Relaxed structures from a DFT study of an adlayer of atomic H on Al/Ir-terminated IrAl(110)

They can include metastable forms and reference structures, such as a clean host or a free molecule. Learned potentials proposed many of the starting structures, and made any amorphous part.

A slab (Al32H18Ir32), relaxed in rev-vdW-DF2 with the first 32 atoms held:
82
Lattice="10.4141 0 0 -3.4714 9.8185 0 0 0 22.5" pbc="T T F"
Ir 0.868 1.227 6
Al 3.471 1.227 6
Ir 6.075 1.227 6
Al 8.678 1.227 6
Al 0 3.682 6
Ir 2.603 3.682 6
Al 5.207 3.682 6
Ir 7.81 3.682 6
Ir -0.868 6.136 6
Al 1.736 6.136 6
Ir 4.339 6.136 6
Al 6.943 6.136 6
Al -1.736 8.591 6
Ir 0.868 8.591 6
Al 3.471 8.591 6
Ir 6.075 8.591 6
Al 0 0 8.126
Ir 2.603 0 8.126
Al 5.207 0 8.126
Ir 7.81 0 8.126
Ir -0.868 2.455 8.126
Al 1.736 2.455 8.126
Ir 4.339 2.455 8.126
Al 6.943 2.455 8.126
Al -1.736 4.909 8.126
Ir 0.868 4.909 8.126
Al 3.471 4.909 8.126
Ir 6.075 4.909 8.126
Ir -2.603 7.364 8.126
Al 0 7.364 8.126
Ir 2.603 7.364 8.126
Al 5.207 7.364 8.126
Ir 0.864 1.222 10.235
Al 3.478 1.222 10.224
Al 8.658 1.242 10.246
Al -0.007 3.687 10.224
Ir 2.607 3.687 10.235
Al 5.228 3.667 10.246
Ir 4.336 6.131 10.235
Al 6.95 6.131 10.224
Al 1.715 6.151 10.246
Al -1.715 8.577 10.246
Al 3.464 8.596 10.224
Ir 6.079 8.597 10.235
Ir 6.08 1.235 10.266
Ir 7.805 3.673 10.266
Ir -0.862 6.145 10.266
Ir 0.861 8.582 10.266
Al 0 0 12.345
Ir 2.596 0.011 12.348
Al 5.207 0 12.311
Ir -0.855 2.451 12.348
Al 1.736 2.455 12.327
Ir 4.326 2.458 12.348
Al -1.736 4.909 12.312
Ir 0.875 4.899 12.348
Al 3.472 4.909 12.345
Ir 6.067 4.919 12.348
Ir 2.616 7.361 12.348
Al 5.207 7.364 12.327
Ir 7.798 7.367 12.348
Ir 4.346 9.808 12.347
Al 6.943 2.454 12.961
Al 0 7.364 12.961
H 1.746 0.553 13.64
H -0.061 1.832 13.64
H 3.531 3.077 13.64
H 1.725 4.357 13.64
H 5.218 5.463 13.639
H 3.411 6.742 13.64
H 7.003 7.986 13.64
H 5.196 9.265 13.64
H 6.978 0.465 13.66
H 5.055 1.823 13.66
H 8.831 3.087 13.66
H 6.908 4.444 13.661
H 0.035 5.373 13.66
H -1.888 6.732 13.661
H 1.888 7.995 13.66
H -0.035 9.353 13.66
H 6.943 2.454 14.58
H 0 7.364 14.58

A slab (Al32H18Ir32), relaxed in rev-vdW-DF2 with the first 32 atoms held:
82
Lattice="10.4141 0 0 -3.4714 9.8185 0 0 0 22.5" pbc="T T F"
Ir 0.868 1.227 6
Al 3.471 1.227 6
Ir 6.075 1.227 6
Al 8.678 1.227 6
Al 0 3.682 6
Ir 2.603 3.682 6
Al 5.207 3.682 6
Ir 7.81 3.682 6
Ir -0.868 6.136 6
Al 1.736 6.136 6
Ir 4.339 6.136 6
Al 6.943 6.136 6
Al -1.736 8.591 6
Ir 0.868 8.591 6
Al 3.471 8.591 6
Ir 6.075 8.591 6
Al 0 0 8.126
Ir 2.603 0 8.126
Al 5.207 0 8.126
Ir 7.81 0 8.126
Ir -0.868 2.455 8.126
Al 1.736 2.455 8.126
Ir 4.339 2.455 8.126
Al 6.943 2.455 8.126
Al -1.736 4.909 8.126
Ir 0.868 4.909 8.126
Al 3.471 4.909 8.126
Ir 6.075 4.909 8.126
Ir -2.603 7.364 8.126
Al 0 7.364 8.126
Ir 2.603 7.364 8.126
Al 5.207 7.364 8.126
Al 3.474 1.226 10.223
Al 8.675 1.216 10.216
Al 0 3.682 10.238
Al 5.207 3.689 10.224
Al 1.746 6.143 10.216
Al 6.918 6.154 10.241
Al -1.743 8.589 10.224
Al 3.493 8.576 10.233
Ir 0.858 1.239 10.276
Ir 6.069 1.231 10.25
Ir 2.59 3.688 10.276
Ir 7.829 3.674 10.266
Ir -0.854 6.122 10.266
Ir 4.344 6.14 10.273
Ir 0.862 8.596 10.25
Ir 6.073 8.586 10.272
Ir 7.8 0.004 12.342
Al 1.774 2.428 12.306
Al 6.923 2.451 12.336
Al 3.5 4.927 12.33
Al 8.632 4.942 12.3
Al -0.004 7.384 12.336
Ir 2.596 7.373 12.342
Al 1.741 9.815 12.335
Al 6.935 9.785 12.329
Ir 4.343 2.45 12.377
Ir 6.076 4.899 12.367
Ir -2.594 7.367 12.367
Ir -0.863 9.817 12.377
Ir 9.519 2.415 12.474
Ir 0.896 4.948 12.474
Al 5.207 7.364 12.975
H -0.057 3.721 13.349
H 6.917 0.52 13.63
H 1.815 8.033 13.629
H 1.785 0.586 13.663
H -0.188 1.628 13.723
H 5.172 1.879 13.666
H 8.534 2.779 13.729
H 3.515 3.031 13.663
H 6.951 4.366 13.65
H 1.874 4.543 13.723
H 5.233 5.37 13.682
H 0.224 5.755 13.729
H -1.8 6.72 13.65
H 3.347 6.777 13.663
H 7.096 8.004 13.682
H -0.048 9.226 13.666
H 5.141 9.313 13.663
H 5.204 7.365 14.599

A slab (Al32H22Ir32), relaxed in rev-vdW-DF2 with the first 32 atoms held:
86
Lattice="10.4141 0 0 -3.4714 9.8185 0 0 0 22.5" pbc="T T F"
Ir 0.868 1.227 6
Al 3.471 1.227 6
Ir 6.075 1.227 6
Al 8.678 1.227 6
Al 0 3.682 6
Ir 2.603 3.682 6
Al 5.207 3.682 6
Ir 7.81 3.682 6
Ir -0.868 6.136 6
Al 1.736 6.136 6
Ir 4.339 6.136 6
Al 6.943 6.136 6
Al -1.736 8.591 6
Ir 0.868 8.591 6
Al 3.471 8.591 6
Ir 6.075 8.591 6
Al 0 0 8.126
Ir 2.603 0 8.126
Al 5.207 0 8.126
Ir 7.81 0 8.126
Ir -0.868 2.455 8.126
Al 1.736 2.455 8.126
Ir 4.339 2.455 8.126
Al 6.943 2.455 8.126
Al -1.736 4.909 8.126
Ir 0.868 4.909 8.126
Al 3.471 4.909 8.126
Ir 6.075 4.909 8.126
Ir -2.603 7.364 8.126
Al 0 7.364 8.126
Ir 2.603 7.364 8.126
Al 5.207 7.364 8.126
Al 8.68 1.221 10.184
Al -0.002 3.683 10.226
Al 5.199 3.684 10.191
Ir 7.811 3.675 10.228
Ir -0.861 6.138 10.228
Al 1.742 6.137 10.184
Al 6.923 6.15 10.206
Al -1.74 8.598 10.191
Al 3.486 8.581 10.246
Al 3.468 1.229 10.252
Ir 6.056 1.198 10.302
Ir 0.875 1.263 10.315
Ir 2.572 3.663 10.315
Ir 4.347 6.146 10.274
Ir 0.889 8.619 10.302
Ir 6.069 8.58 10.274
Al 6.929 2.461 12.328
Al 3.488 4.914 12.326
Ir 6.1 4.902 12.307
Al 8.631 4.943 12.261
Ir -2.588 7.343 12.307
Al -0.01 7.374 12.328
Al 6.944 9.801 12.326
Ir 7.886 0.053 12.365
Ir 4.398 2.546 12.392
Ir 9.46 2.453 12.389
Ir 0.84 4.99 12.389
Ir 2.578 7.274 12.365
Ir -0.935 9.732 12.391
Al 1.723 2.464 12.616
Al 1.747 9.81 12.617
Al 5.284 7.309 12.814
H 3.464 1.232 13.145
H 3.512 8.562 13.117
H -0.101 3.753 13.23
H 7.161 0.76 13.64
H -0.226 1.72 13.644
H 6.964 4.383 13.601
H 1.774 4.548 13.644
H 5.29 5.402 13.629
H 3.269 6.523 13.643
H -1.811 6.7 13.601
H 1.67 7.723 13.64
H 7.085 7.94 13.629
H 5.354 9.471 13.643
H 1.579 0.305 13.655
H 5.346 2.154 13.659
H 8.523 2.846 13.671
H 3.71 3.319 13.655
H 0.157 5.743 13.671
H -0.248 8.97 13.659
H 1.72 2.466 14.222
H 1.742 9.814 14.221
H 5.172 7.388 14.422

A slab (Al32H22Ir32), relaxed in rev-vdW-DF2 with the first 32 atoms held:
86
Lattice="10.4141 0 0 -3.4714 9.8185 0 0 0 22.5" pbc="T T F"
Ir 0.868 1.227 6
Al 3.471 1.227 6
Ir 6.075 1.227 6
Al 8.678 1.227 6
Al 0 3.682 6
Ir 2.603 3.682 6
Al 5.207 3.682 6
Ir 7.81 3.682 6
Ir -0.868 6.136 6
Al 1.736 6.136 6
Ir 4.339 6.136 6
Al 6.943 6.136 6
Al -1.736 8.591 6
Ir 0.868 8.591 6
Al 3.471 8.591 6
Ir 6.075 8.591 6
Al 0 0 8.126
Ir 2.603 0 8.126
Al 5.207 0 8.126
Ir 7.81 0 8.126
Ir -0.868 2.455 8.126
Al 1.736 2.455 8.126
Ir 4.339 2.455 8.126
Al 6.943 2.455 8.126
Al -1.736 4.909 8.126
Ir 0.868 4.909 8.126
Al 3.471 4.909 8.126
Ir 6.075 4.909 8.126
Ir -2.603 7.364 8.126
Al 0 7.364 8.126
Ir 2.603 7.364 8.126
Al 5.207 7.364 8.126
Al 3.473 1.226 10.228
Al 8.671 1.217 10.189
Al 0 3.682 10.203
Al 5.207 3.682 10.194
Al 1.743 6.147 10.189
Al 6.942 6.137 10.229
Al -1.736 8.591 10.194
Ir 0.849 1.228 10.256
Ir 6.043 1.212 10.323
Ir 2.597 3.7 10.256
Ir 7.818 3.665 10.257
Ir -0.849 6.135 10.257
Ir 4.371 6.152 10.324
Ir 0.872 8.626 10.323
Al 3.471 8.591 10.253
Ir 6.07 8.556 10.324
Al 1.73 2.458 12.226
Al -1.728 4.904 12.23
Al 6.935 2.444 12.348
Al 3.479 4.92 12.348
Al 0.007 7.375 12.348
Al 6.935 9.807 12.348
Ir 7.887 0.111 12.384
Ir -0.867 2.455 12.435
Ir 4.317 2.547 12.412
Ir 6.096 4.817 12.413
Ir 0.868 4.909 12.436
Ir 2.524 7.254 12.383
Ir -2.509 7.375 12.413
Ir -0.962 9.808 12.412
Al 5.202 7.367 12.592
Al 1.74 9.816 12.592
H 3.469 8.592 13.042
H 3.402 1.276 13.224
H 7.014 6.086 13.224
H 0.031 3.66 13.351
H 1.582 0.398 13.698
H 7.163 0.825 13.662
H -0.166 1.694 13.7
H 5.25 2.094 13.665
H 8.604 2.885 13.699
H 3.623 3.285 13.699
H 6.789 4.076 13.699
H 1.819 4.501 13.7
H 5.164 5.27 13.667
H 0.148 5.654 13.699
H 3.253 6.542 13.66
H -1.58 6.968 13.698
H 1.61 7.699 13.661
H 7.167 8.103 13.667
H -0.224 9.08 13.665
H 5.33 9.48 13.661
H 5.205 0.001 14.199
H 5.206 7.364 14.199

A slab (Al32H22Ir32), relaxed in rev-vdW-DF2 with the first 32 atoms held:
86
Lattice="10.4141 0 0 -3.4714 9.8185 0 0 0 22.5" pbc="T T F"
Ir 0.868 1.227 6
Al 3.471 1.227 6
Ir 6.075 1.227 6
Al 8.678 1.227 6
Al 0 3.682 6
Ir 2.603 3.682 6
Al 5.207 3.682 6
Ir 7.81 3.682 6
Ir -0.868 6.136 6
Al 1.736 6.136 6
Ir 4.339 6.136 6
Al 6.943 6.136 6
Al -1.736 8.591 6
Ir 0.868 8.591 6
Al 3.471 8.591 6
Ir 6.075 8.591 6
Al 0 0 8.126
Ir 2.603 0 8.126
Al 5.207 0 8.126
Ir 7.81 0 8.126
Ir -0.868 2.455 8.126
Al 1.736 2.455 8.126
Ir 4.339 2.455 8.126
Al 6.943 2.455 8.126
Al -1.736 4.909 8.126
Ir 0.868 4.909 8.126
Al 3.471 4.909 8.126
Ir 6.075 4.909 8.126
Ir -2.603 7.364 8.126
Al 0 7.364 8.126
Ir 2.603 7.364 8.126
Al 5.207 7.364 8.126
Ir 0.868 1.227 10.225
Al 3.471 1.223 10.191
Al 8.694 1.216 10.233
Al -0.003 3.68 10.191
Al 6.946 6.138 10.19
Al -1.75 8.602 10.231
Al 3.472 8.595 10.191
Ir 6.075 8.591 10.225
Ir 6.089 1.247 10.264
Ir 2.625 3.714 10.297
Al 5.221 3.674 10.252
Ir 7.798 3.662 10.264
Al 1.721 6.145 10.252
Ir 4.317 6.105 10.297
Ir -0.855 6.156 10.263
Ir 0.854 8.573 10.263
Ir 2.581 0.019 12.298
Al 5.207 0 12.299
Ir -0.841 2.44 12.297
Al 1.72 2.432 12.306
Al -1.736 4.909 12.3
Al 5.223 7.386 12.306
Ir 7.784 7.379 12.297
Ir 4.362 9.798 12.298
Ir 4.308 2.37 12.371
Ir 0.798 4.853 12.371
Ir 6.144 4.966 12.371
Ir 2.633 7.449 12.371
Al 3.47 4.91 12.631
Al 7.041 2.384 12.829
Al -0.1 7.435 12.836
Al 0 0 13
H 5.24 3.658 13.159
H 1.7 6.161 13.16
H 7.03 0.497 13.619
H 1.848 0.621 13.628
H 4.974 1.589 13.641
H -0.03 1.951 13.629
H 3.363 2.771 13.635
H 8.816 3.026 13.618
H 1.494 4.096 13.634
H 7.101 4.599 13.641
H -0.159 5.22 13.641
H 5.449 5.723 13.634
H -1.875 6.793 13.619
H 3.578 7.046 13.634
H 6.974 7.868 13.629
H 1.967 8.229 13.641
H 5.093 9.195 13.628
H -0.088 9.321 13.62
H 3.47 4.911 14.232
H 6.895 2.489 14.43
H 0.046 7.332 14.437
H 10.413 0.001 14.62

A slab (Al32H22Ir32), relaxed in rev-vdW-DF2 with the first 32 atoms held:
86
Lattice="10.4141 0 0 -3.4714 9.8185 0 0 0 22.5" pbc="T T F"
Ir 0.868 1.227 6
Al 3.471 1.227 6
Ir 6.075 1.227 6
Al 8.678 1.227 6
Al 0 3.682 6
Ir 2.603 3.682 6
Al 5.207 3.682 6
Ir 7.81 3.682 6
Ir -0.868 6.136 6
Al 1.736 6.136 6
Ir 4.339 6.136 6
Al 6.943 6.136 6
Al -1.736 8.591 6
Ir 0.868 8.591 6
Al 3.471 8.591 6
Ir 6.075 8.591 6
Al 0 0 8.126
Ir 2.603 0 8.126
Al 5.207 0 8.126
Ir 7.81 0 8.126
Ir -0.868 2.455 8.126
Al 1.736 2.455 8.126
Ir 4.339 2.455 8.126
Al 6.943 2.455 8.126
Al -1.736 4.909 8.126
Ir 0.868 4.909 8.126
Al 3.471 4.909 8.126
Ir 6.075 4.909 8.126
Ir -2.603 7.364 8.126
Al 0 7.364 8.126
Ir 2.603 7.364 8.126
Al 5.207 7.364 8.126
Al 3.464 1.228 10.231
Ir 6.074 1.227 10.246
Al 8.69 1.217 10.19
Al 0.003 3.685 10.226
Al 5.196 3.695 10.197
Ir 7.815 3.673 10.23
Ir -0.865 6.133 10.226
Al 1.716 6.148 10.209
Al 6.931 6.154 10.212
Al -1.717 8.578 10.214
Ir 0.868 8.592 10.238
Al 3.48 8.574 10.23
Ir 0.884 1.247 10.329
Ir 2.589 3.663 10.328
Ir 4.332 6.155 10.299
Ir 6.061 8.589 10.298
Al 8.651 4.955 12.246
Al 1.73 9.789 12.227
Al 6.941 2.471 12.327
Al 3.479 4.923 12.345
Ir 6.098 4.895 12.314
Ir -2.565 7.358 12.315
Al -3.46 9.795 12.347
Ir 7.814 0.054 12.389
Ir 9.459 2.424 12.392
Ir 4.427 2.496 12.418
Ir 0.837 4.993 12.386
Ir 2.526 7.338 12.393
Ir -0.847 9.736 12.409
Al 1.728 2.463 12.589
Al 5.301 7.308 12.756
Al -0.051 7.351 13.135
H 3.467 1.248 13.228
H -0.024 3.684 13.195
H 3.537 8.526 13.189
H 1.596 0.296 13.63
H -0.233 1.667 13.643
H 6.973 4.384 13.603
H 1.839 4.57 13.609
H 5.279 5.401 13.628
H 3.225 6.511 13.629
H 7.107 8.029 13.612
H 5.301 9.476 13.65
H 7.065 0.729 13.674
H 5.354 2.09 13.7
H 8.544 2.852 13.679
H 3.735 3.297 13.661
H -1.906 6.674 13.653
H 0.175 5.539 13.774
H 1.758 7.819 13.755
H -0.179 9.179 13.787
H 1.731 2.46 14.192
H 5.167 7.389 14.361
H -0.061 7.334 14.761

A slab (Al32H24Ir32), relaxed in rev-vdW-DF2 with the first 32 atoms held:
88
Lattice="10.4141 0 0 -3.4714 9.8185 0 0 0 22.5" pbc="T T F"
Ir 0.868 1.227 6
Al 3.471 1.227 6
Ir 6.075 1.227 6
Al 8.678 1.227 6
Al 0 3.682 6
Ir 2.603 3.682 6
Al 5.207 3.682 6
Ir 7.81 3.682 6
Ir -0.868 6.136 6
Al 1.736 6.136 6
Ir 4.339 6.136 6
Al 6.943 6.136 6
Al -1.736 8.591 6
Ir 0.868 8.591 6
Al 3.471 8.591 6
Ir 6.075 8.591 6
Al 0 0 8.126
Ir 2.603 0 8.126
Al 5.207 0 8.126
Ir 7.81 0 8.126
Ir -0.868 2.455 8.126
Al 1.736 2.455 8.126
Ir 4.339 2.455 8.126
Al 6.943 2.455 8.126
Al -1.736 4.909 8.126
Ir 0.868 4.909 8.126
Al 3.471 4.909 8.126
Ir 6.075 4.909 8.126
Ir -2.603 7.364 8.126
Al 0 7.364 8.126
Ir 2.603 7.364 8.126
Al 5.207 7.364 8.126
Al 3.461 1.224 10.233
Al 8.692 1.215 10.191
Al 0.005 3.665 10.216
Al 5.195 3.685 10.177
Ir 7.796 3.684 10.219
Ir -0.854 6.134 10.219
Al 1.748 6.134 10.177
Al 6.937 6.153 10.216
Al -1.749 8.604 10.191
Al 3.482 8.595 10.233
Ir 0.857 1.242 10.35
Ir 6.046 1.214 10.268
Ir 2.576 3.667 10.306
Ir 4.367 6.151 10.306
Ir 0.896 8.605 10.268
Ir 6.085 8.576 10.35
Al -1.736 4.909 12.206
Ir 7.835 0.085 12.337
Al 6.924 2.444 12.322
Al 3.471 4.909 12.344
Al 0.018 7.374 12.322
Ir -0.893 9.733 12.338
Ir 4.387 2.538 12.355
Ir 9.449 2.474 12.378
Ir 6.085 4.842 12.377
Ir 0.857 4.976 12.377
Ir -2.507 7.344 12.378
Ir 2.555 7.281 12.355
Al 5.207 0 12.632
Al 1.718 2.433 12.588
Al 5.225 7.385 12.588
Al 0 0 12.751
H 3.469 1.234 13.098
H 3.474 8.585 13.098
H -0.057 3.721 13.226
H 7 6.097 13.226
H 7.142 0.817 13.621
H 5.296 2.104 13.635
H 3.671 3.267 13.629
H 1.794 4.537 13.634
H 5.148 5.282 13.634
H 3.272 6.551 13.629
H 1.646 7.715 13.635
H -0.199 9.002 13.62
H 1.733 0.34 13.657
H -0.273 1.769 13.67
H 8.53 2.865 13.672
H 6.774 4.118 13.666
H 0.169 5.7 13.666
H -1.587 6.954 13.673
H 7.215 8.05 13.669
H 5.21 9.479 13.657
H 5.207 0 14.239
H 1.718 2.443 14.193
H 5.224 7.376 14.194
H 0 -0.001 14.402

A slab (Al32H24Ir32), relaxed in rev-vdW-DF2 with the first 32 atoms held:
88
Lattice="10.4141 0 0 -3.4714 9.8185 0 0 0 22.5" pbc="T T F"
Ir 0.868 1.227 6
Al 3.471 1.227 6
Ir 6.075 1.227 6
Al 8.678 1.227 6
Al 0 3.682 6
Ir 2.603 3.682 6
Al 5.207 3.682 6
Ir 7.81 3.682 6
Ir -0.868 6.136 6
Al 1.736 6.136 6
Ir 4.339 6.136 6
Al 6.943 6.136 6
Al -1.736 8.591 6
Ir 0.868 8.591 6
Al 3.471 8.591 6
Ir 6.075 8.591 6
Al 0 0 8.126
Ir 2.603 0 8.126
Al 5.207 0 8.126
Ir 7.81 0 8.126
Ir -0.868 2.455 8.126
Al 1.736 2.455 8.126
Ir 4.339 2.455 8.126
Al 6.943 2.455 8.126
Al -1.736 4.909 8.126
Ir 0.868 4.909 8.126
Al 3.471 4.909 8.126
Ir 6.075 4.909 8.126
Ir -2.603 7.364 8.126
Al 0 7.364 8.126
Ir 2.603 7.364 8.126
Al 5.207 7.364 8.126
Al 3.487 1.218 10.193
Al 8.662 1.231 10.232
Al 0.001 3.683 10.173
Ir 2.599 3.697 10.232
Al 5.198 3.68 10.22
Al 1.754 6.132 10.236
Ir 4.336 6.127 10.231
Al 6.941 6.133 10.179
Al -1.73 8.593 10.236
Al 3.457 8.6 10.187
Ir 0.84 1.21 10.264
Ir 6.08 1.232 10.293
Ir 7.804 3.666 10.26
Ir -0.845 6.16 10.29
Ir 0.863 8.574 10.324
Ir 6.099 8.61 10.265
Ir 2.62 0.073 12.341
Ir -0.835 2.527 12.338
Al 1.752 2.459 12.297
Ir 4.309 2.46 12.274
Ir 0.852 4.836 12.344
Ir 6.075 4.922 12.28
Al 8.664 4.905 12.321
Al 5.21 7.347 12.297
Ir 2.684 7.382 12.339
Ir 4.305 9.762 12.328
Ir 7.755 7.285 12.356
Al 0.027 7.379 12.607
Al 10.401 0.005 12.65
Al 6.849 2.493 12.733
Al 5.198 0.023 12.788
Al 3.563 4.847 12.892
H 8.657 1.246 13.119
H 1.777 6.108 13.138
H -1.759 8.594 13.141
H 1.956 0.86 13.609
H 5.066 1.927 13.615
H 0.076 2.098 13.616
H 3.483 2.915 13.609
H 8.879 3.264 13.615
H 1.529 4.098 13.63
H 6.882 4.381 13.591
H -0.066 5.28 13.614
H 5.352 5.511 13.619
H -1.966 6.532 13.625
H 3.62 7.015 13.627
H 6.811 7.672 13.626
H 1.989 8.052 13.648
H 5 9.018 13.602
H 6.936 0.351 13.659
H -0.007 9.489 13.667
H 0.007 7.364 14.211
H 10.405 0 14.254
H 6.99 2.417 14.34
H 5.201 0.021 14.433
H 3.422 4.933 14.492

A slab (Al32H24Ir32), relaxed in rev-vdW-DF2 with the first 32 atoms held:
88
Lattice="10.4141 0 0 -3.4714 9.8185 0 0 0 22.5" pbc="T T F"
Ir 0.868 1.227 6
Al 3.471 1.227 6
Ir 6.075 1.227 6
Al 8.678 1.227 6
Al 0 3.682 6
Ir 2.603 3.682 6
Al 5.207 3.682 6
Ir 7.81 3.682 6
Ir -0.868 6.136 6
Al 1.736 6.136 6
Ir 4.339 6.136 6
Al 6.943 6.136 6
Al -1.736 8.591 6
Ir 0.868 8.591 6
Al 3.471 8.591 6
Ir 6.075 8.591 6
Al 0 0 8.126
Ir 2.603 0 8.126
Al 5.207 0 8.126
Ir 7.81 0 8.126
Ir -0.868 2.455 8.126
Al 1.736 2.455 8.126
Ir 4.339 2.455 8.126
Al 6.943 2.455 8.126
Al -1.736 4.909 8.126
Ir 0.868 4.909 8.126
Al 3.471 4.909 8.126
Ir 6.075 4.909 8.126
Ir -2.603 7.364 8.126
Al 0 7.364 8.126
Ir 2.603 7.364 8.126
Al 5.207 7.364 8.126
Al 3.467 1.222 10.236
Al 8.683 1.22 10.177
Al 0.006 3.685 10.213
Al 5.198 3.684 10.177
Ir 7.806 3.675 10.234
Ir -0.863 6.144 10.23
Al 6.944 6.143 10.213
Al 1.722 6.152 10.191
Al -1.716 8.583 10.191
Al 3.468 8.585 10.236
Ir 6.058 1.203 10.292
Ir 0.867 1.257 10.295
Ir 2.58 3.672 10.294
Ir 4.367 6.145 10.295
Ir 0.88 8.608 10.312
Ir 6.074 8.566 10.294
Al -1.721 4.93 12.207
Al 6.933 2.441 12.333
Al 3.466 4.913 12.335
Al -3.466 9.815 12.335
Ir 7.88 0.079 12.352
Ir 4.39 2.547 12.352
Ir 9.476 2.452 12.377
Ir 6.096 4.842 12.377
Ir 0.848 4.977 12.365
Ir 2.558 7.281 12.351
Ir -2.532 7.368 12.365
Ir -0.93 9.748 12.351
Al 1.734 2.457 12.604
Al 5.21 7.364 12.604
Al 1.723 9.801 12.57
Al 0.014 7.383 12.991
H 3.445 1.25 13.086
H 3.502 8.574 13.086
H -0.019 3.697 13.212
H 6.962 6.124 13.212
H 1.573 0.338 13.61
H 7.152 0.787 13.626
H -0.222 1.706 13.634
H 5.301 2.096 13.626
H 3.687 3.282 13.629
H 1.826 4.566 13.608
H 5.154 5.268 13.634
H 3.266 6.505 13.61
H 7.168 8.152 13.608
H 5.337 9.479 13.629
H 8.567 2.878 13.666
H 6.801 4.127 13.666
H 0.181 5.583 13.727
H -1.739 6.94 13.727
H 1.782 7.736 13.708
H -0.243 9.168 13.708
H 5.217 0.014 14.177
H 1.732 2.464 14.21
H 5.217 7.364 14.21
H 0.01 7.378 14.631

A slab (Al32H24Ir32), relaxed in rev-vdW-DF2 with the first 32 atoms held:
88
Lattice="10.4141 0 0 -3.4714 9.8185 0 0 0 22.5" pbc="T T F"
Ir 0.868 1.227 6
Al 3.471 1.227 6
Ir 6.075 1.227 6
Al 8.678 1.227 6
Al 0 3.682 6
Ir 2.603 3.682 6
Al 5.207 3.682 6
Ir 7.81 3.682 6
Ir -0.868 6.136 6
Al 1.736 6.136 6
Ir 4.339 6.136 6
Al 6.943 6.136 6
Al -1.736 8.591 6
Ir 0.868 8.591 6
Al 3.471 8.591 6
Ir 6.075 8.591 6
Al 0 0 8.126
Ir 2.603 0 8.126
Al 5.207 0 8.126
Ir 7.81 0 8.126
Ir -0.868 2.455 8.126
Al 1.736 2.455 8.126
Ir 4.339 2.455 8.126
Al 6.943 2.455 8.126
Al -1.736 4.909 8.126
Ir 0.868 4.909 8.126
Al 3.471 4.909 8.126
Ir 6.075 4.909 8.126
Ir -2.603 7.364 8.126
Al 0 7.364 8.126
Ir 2.603 7.364 8.126
Al 5.207 7.364 8.126
Al 3.468 1.23 10.235
Ir 6.063 1.209 10.244
Al 8.694 1.216 10.191
Al 0.01 3.675 10.223
Al 5.186 3.692 10.197
Ir 7.815 3.675 10.199
Ir -0.86 6.135 10.199
Al 1.752 6.125 10.191
Al 6.919 6.153 10.203
Al -1.752 8.607 10.197
Ir 0.881 8.609 10.244
Al 3.481 8.584 10.23
Ir 0.866 1.247 10.345
Ir 2.584 3.677 10.345
Ir 4.34 6.138 10.313
Ir 6.074 8.59 10.313
Al 8.633 4.941 12.248
Ir 7.841 0.067 12.328
Ir 4.409 2.497 12.347
Al 6.927 2.457 12.309
Ir 6.113 4.88 12.284
Ir -2.563 7.338 12.284
Ir 2.551 7.313 12.327
Al -0.008 7.378 12.309
Ir -0.885 9.738 12.347
Ir 9.451 2.462 12.366
Ir 0.83 4.997 12.366
Al 1.727 2.461 12.585
Al 5.281 7.312 12.671
Al 1.749 9.809 12.689
Al 3.502 4.91 12.778
Al -3.462 9.789 12.778
H 3.493 1.213 13.146
H 3.496 8.574 13.107
H -0.109 3.758 13.217
H 7.151 0.79 13.614
H 5.364 2.148 13.626
H 6.942 4.345 13.591
H 5.35 5.411 13.616
H -1.782 6.735 13.591
H 1.638 7.722 13.614
H 7.096 7.88 13.616
H -0.237 8.955 13.626
H 1.744 0.343 13.666
H -0.256 1.774 13.656
H 8.517 2.826 13.657
H 3.729 3.15 13.666
H 1.713 4.558 13.656
H 0.174 5.755 13.657
H 3.236 6.666 13.651
H 5.208 9.455 13.651
H 1.721 2.465 14.188
H 5.17 7.39 14.28
H 1.744 9.812 14.294
H 3.487 4.915 14.42
H 6.943 9.801 14.42
